Relaxed structures from a DFT study of Ti substituting for Ru at the Σ5 (310)[001] symmetric tilt grain boundary in CsCl-type RuAl

They can include metastable forms and reference structures, such as a clean host or a free molecule. Learned potentials proposed many of the starting structures, and made any amorphous part.

A slab (Al78Ru77Ti, net moment 4.8 μB), relaxed in r2SCAN with the first 24 atoms held:
156
Lattice="8.9491 0 0 0 9.4332 0 0 0 37.64" pbc="T T F"
Al 0.002 8.624 17.707
Al 2.985 8.624 17.707
Al 5.968 8.624 17.707
Ru 1.493 3.805 18.046
Ru 4.476 3.805 18.046
Ru 7.459 3.805 18.046
Al 0.002 1.776 18.647
Al 2.985 1.776 18.647
Al 5.968 1.776 18.647
Ru 0.002 6.536 18.913
Ru 2.985 6.536 18.913
Ru 5.968 6.536 18.913
Ru 1.493 8.679 19.827
Ru 4.476 8.679 19.827
Ru 7.459 8.679 19.827
Al 0.002 4.094 20.071
Al 2.985 4.094 20.071
Al 5.968 4.094 20.071
Ru 1.493 5.921 20.908
Ru 4.476 5.921 20.908
Ru 7.459 5.921 20.908
Al 0.002 0.979 21.171
Al 2.985 0.979 21.171
Al 5.968 0.979 21.171
Ru 3.11 2.711 6.489
Ru 5.846 2.711 6.489
Ti 0.003 2.521 6.589
Ru 1.528 0.901 7.456
Ru 4.478 0.892 7.501
Ru 7.431 0.9 7.457
Al 0.003 5.441 7.645
Al 2.985 5.414 7.598
Al 5.969 5.413 7.598
Ru 1.492 3.591 8.341
Ru 7.463 3.591 8.341
Ru 4.477 3.571 8.396
Al 0.004 8.402 8.43
Al 3.005 8.381 8.463
Al 5.949 8.381 8.462
Ru 1.5 6.5 9.252
Ru 4.477 6.461 9.26
Ru 7.454 6.5 9.251
Al 0.003 1.726 9.4
Al 2.971 1.717 9.429
Al 5.984 1.717 9.429
Al 0.002 4.629 10.32
Al 2.965 4.627 10.333
Al 5.989 4.627 10.333
Ru 1.487 9.292 10.321
Ru 4.478 9.289 10.328
Ru 7.468 9.291 10.321
Ru 1.487 2.723 11.217
Ru 4.476 2.731 11.212
Ru 7.467 2.723 11.217
Al 0.003 7.407 11.218
Al 2.984 7.409 11.226
Al 5.97 7.409 11.226
Al 0.002 0.845 12.202
Al 2.983 0.846 12.2
Al 5.97 0.846 12.2
Ru 1.49 5.554 12.196
Ru 4.476 5.553 12.194
Ru 7.463 5.554 12.196
Al 0.002 3.639 13.095
Al 2.984 3.639 13.092
Al 5.969 3.639 13.092
Ru 1.492 8.38 13.122
Ru 4.476 8.381 13.122
Ru 7.461 8.38 13.122
Ru 1.494 1.787 14.088
Ru 4.476 1.788 14.085
Ru 7.458 1.788 14.088
Al 0.002 6.532 14.091
Al 2.986 6.532 14.089
Al 5.967 6.532 14.089
Ru 1.493 4.601 14.954
Ru 4.476 4.601 14.953
Ru 7.458 4.601 14.954
Al 0.002 9.31 14.995
Al 2.985 9.309 14.994
Al 5.968 9.309 14.994
Al 0.002 2.81 15.985
Al 2.985 2.81 15.985
Al 5.967 2.81 15.985
Ru 1.494 7.44 16.045
Ru 4.476 7.44 16.047
Ru 7.459 7.44 16.045
Al 0.001 5.48 16.72
Al 2.985 5.48 16.72
Al 5.967 5.48 16.72
Ru 1.494 0.943 16.873
Ru 4.476 0.942 16.873
Ru 7.459 0.943 16.873
Ru 1.493 2.96 21.758
Ru 4.476 2.959 21.757
Ru 7.46 2.96 21.758
Al 0.001 7.744 21.859
Al 2.985 7.744 21.86
Al 5.967 7.744 21.86
Al 0.002 4.818 22.831
Al 2.985 4.818 22.831
Al 5.968 4.818 22.831
Ru 1.493 0.104 22.896
Ru 4.476 0.104 22.896
Ru 7.459 0.104 22.896
Ru 1.493 6.716 23.721
Ru 4.476 6.716 23.721
Ru 7.459 6.716 23.721
Al 0.002 2.025 23.753
Al 2.985 2.025 23.753
Al 5.968 2.025 23.753
Ru 1.494 3.872 24.693
Ru 4.477 3.872 24.693
Ru 7.46 3.872 24.693
Al 0.002 8.561 24.753
Al 2.985 8.561 24.753
Al 5.968 8.561 24.753
Al 0.003 5.782 25.607
Al 2.986 5.782 25.607
Al 5.969 5.782 25.607
Ru 1.494 1.042 25.653
Ru 4.477 1.042 25.653
Ru 7.46 1.042 25.653
Al 0.003 2.914 26.589
Al 2.986 2.914 26.589
Al 5.969 2.914 26.589
Ru 1.494 7.639 26.611
Ru 4.477 7.639 26.611
Ru 7.46 7.639 26.612
Al 0.004 0.091 27.541
Al 2.987 0.091 27.541
Al 5.97 0.091 27.541
Ru 1.495 4.809 27.464
Ru 4.478 4.809 27.464
Ru 7.461 4.809 27.464
Ru 1.496 2.013 28.548
Ru 4.479 2.013 28.548
Ru 7.462 2.013 28.548
Al 0.003 6.653 28.464
Al 2.986 6.653 28.464
Al 5.969 6.653 28.464
Al 0.003 3.894 29.334
Al 2.986 3.894 29.334
Al 5.969 3.894 29.334
Ru 1.495 8.554 29.495
Ru 4.478 8.554 29.495
Ru 7.461 8.554 29.495
Al 0.003 0.944 30.169
Al 2.986 0.944 30.169
Al 5.969 0.944 30.169
Ru 1.495 5.667 30.341
Ru 4.479 5.667 30.341
Ru 7.462 5.667 30.341
Al 0.003 7.441 31.14
Al 2.986 7.441 31.14
Al 5.969 7.441 31.14

A slab (Al78Ru77Ti, net moment 2.8 μB), relaxed in r2SCAN with the first 24 atoms held:
156
Lattice="8.9491 0 0 0 9.4332 0 0 0 37.64" pbc="T T F"
Al 0.002 8.624 17.707
Al 2.985 8.624 17.707
Al 5.968 8.624 17.707
Ru 1.493 3.805 18.046
Ru 4.476 3.805 18.046
Ru 7.459 3.805 18.046
Al 0.002 1.776 18.647
Al 2.985 1.776 18.647
Al 5.968 1.776 18.647
Ru 0.002 6.536 18.913
Ru 2.985 6.536 18.913
Ru 5.968 6.536 18.913
Ru 1.493 8.679 19.827
Ru 4.476 8.679 19.827
Ru 7.459 8.679 19.827
Al 0.002 4.094 20.071
Al 2.985 4.094 20.071
Al 5.968 4.094 20.071
Ru 1.493 5.921 20.908
Ru 4.476 5.921 20.908
Ru 7.459 5.921 20.908
Al 0.002 0.979 21.171
Al 2.985 0.979 21.171
Al 5.968 0.979 21.171
Ru 0.073 2.66 6.469
Ru 2.917 2.664 6.47
Ru 5.967 2.763 6.456
Ti 1.496 0.968 7.081
Ru 4.528 0.938 7.492
Ru 7.41 0.939 7.49
Al 2.996 5.404 7.633
Al 5.968 5.354 7.588
Al 8.941 5.403 7.634
Ru 4.47 3.538 8.384
Ru 7.466 3.538 8.383
Ru 1.494 3.571 8.36
Al 3.095 8.38 8.447
Al 5.968 8.396 8.441
Al 8.843 8.38 8.446
Ru 1.494 6.522 9.226
Ru 4.497 6.459 9.261
Ru 7.44 6.46 9.259
Al 3.006 1.721 9.423
Al 8.931 1.721 9.422
Al 5.968 1.716 9.462
Ru 1.494 9.306 10.229
Al 0.013 4.636 10.336
Al 2.974 4.636 10.336
Al 5.969 4.611 10.336
Ru 4.485 9.286 10.337
Ru 7.453 9.285 10.336
Ru 1.493 2.723 11.212
Ru 4.472 2.728 11.236
Ru 7.465 2.729 11.236
Al 0.003 7.415 11.209
Al 2.984 7.416 11.21
Al 5.969 7.402 11.229
Al 0.015 0.838 12.186
Al 2.972 0.837 12.186
Al 5.969 0.844 12.211
Ru 1.493 5.567 12.193
Ru 4.472 5.554 12.2
Ru 7.463 5.553 12.2
Al 0.013 3.64 13.096
Al 2.973 3.64 13.096
Al 5.968 3.643 13.103
Ru 1.493 8.381 13.114
Ru 4.473 8.38 13.124
Ru 7.463 8.379 13.124
Ru 1.493 1.781 14.086
Ru 4.471 1.786 14.084
Ru 7.464 1.786 14.085
Al 0.002 6.534 14.091
Al 2.985 6.534 14.091
Al 5.967 6.532 14.092
Ru 1.493 4.603 14.957
Ru 4.474 4.6 14.955
Ru 7.461 4.601 14.955
Al 0.002 9.309 14.994
Al 2.985 9.308 14.994
Al 5.968 9.31 14.994
Al 0.003 2.809 15.985
Al 2.984 2.808 15.985
Al 5.968 2.808 15.982
Ru 1.493 7.443 16.04
Ru 4.476 7.44 16.049
Ru 7.459 7.44 16.049
Al 0.002 5.481 16.721
Al 2.983 5.482 16.721
Al 5.967 5.479 16.72
Ru 1.493 0.942 16.874
Ru 4.476 0.943 16.873
Ru 7.46 0.943 16.873
Ru 1.493 2.96 21.758
Ru 4.476 2.96 21.758
Ru 7.46 2.959 21.758
Al 0.001 7.744 21.86
Al 2.985 7.744 21.86
Al 5.968 7.744 21.859
Al 0.002 4.818 22.831
Al 2.985 4.818 22.831
Al 5.968 4.818 22.831
Ru 1.493 0.104 22.896
Ru 4.476 0.104 22.896
Ru 7.459 0.104 22.896
Ru 1.493 6.716 23.721
Ru 4.476 6.716 23.721
Ru 7.459 6.716 23.721
Al 0.002 2.025 23.754
Al 2.985 2.025 23.754
Al 5.968 2.025 23.753
Ru 1.494 3.871 24.693
Ru 4.477 3.871 24.693
Ru 7.46 3.871 24.693
Al 0.002 8.561 24.753
Al 2.985 8.561 24.753
Al 5.968 8.561 24.754
Al 0.003 5.782 25.607
Al 2.986 5.782 25.607
Al 5.969 5.782 25.607
Ru 1.494 1.042 25.653
Ru 4.477 1.042 25.653
Ru 7.46 1.042 25.653
Al 0.003 2.914 26.589
Al 2.986 2.914 26.589
Al 5.969 2.914 26.589
Ru 1.494 7.639 26.611
Ru 4.477 7.639 26.612
Ru 7.46 7.639 26.612
Al 0.004 0.091 27.541
Al 2.987 0.091 27.541
Al 5.97 0.091 27.541
Ru 1.495 4.809 27.464
Ru 4.478 4.809 27.464
Ru 7.461 4.809 27.464
Ru 1.495 2.013 28.548
Ru 4.479 2.013 28.548
Ru 7.462 2.013 28.548
Al 0.003 6.653 28.464
Al 2.986 6.653 28.464
Al 5.969 6.653 28.464
Al 0.003 3.894 29.334
Al 2.986 3.894 29.334
Al 5.97 3.894 29.334
Ru 1.495 8.554 29.495
Ru 4.478 8.554 29.495
Ru 7.461 8.554 29.495
Al 0.003 0.944 30.169
Al 2.986 0.944 30.169
Al 5.969 0.944 30.169
Ru 1.495 5.667 30.341
Ru 4.479 5.667 30.341
Ru 7.462 5.667 30.341
Al 0.003 7.44 31.14
Al 2.986 7.44 31.14
Al 5.969 7.44 31.14
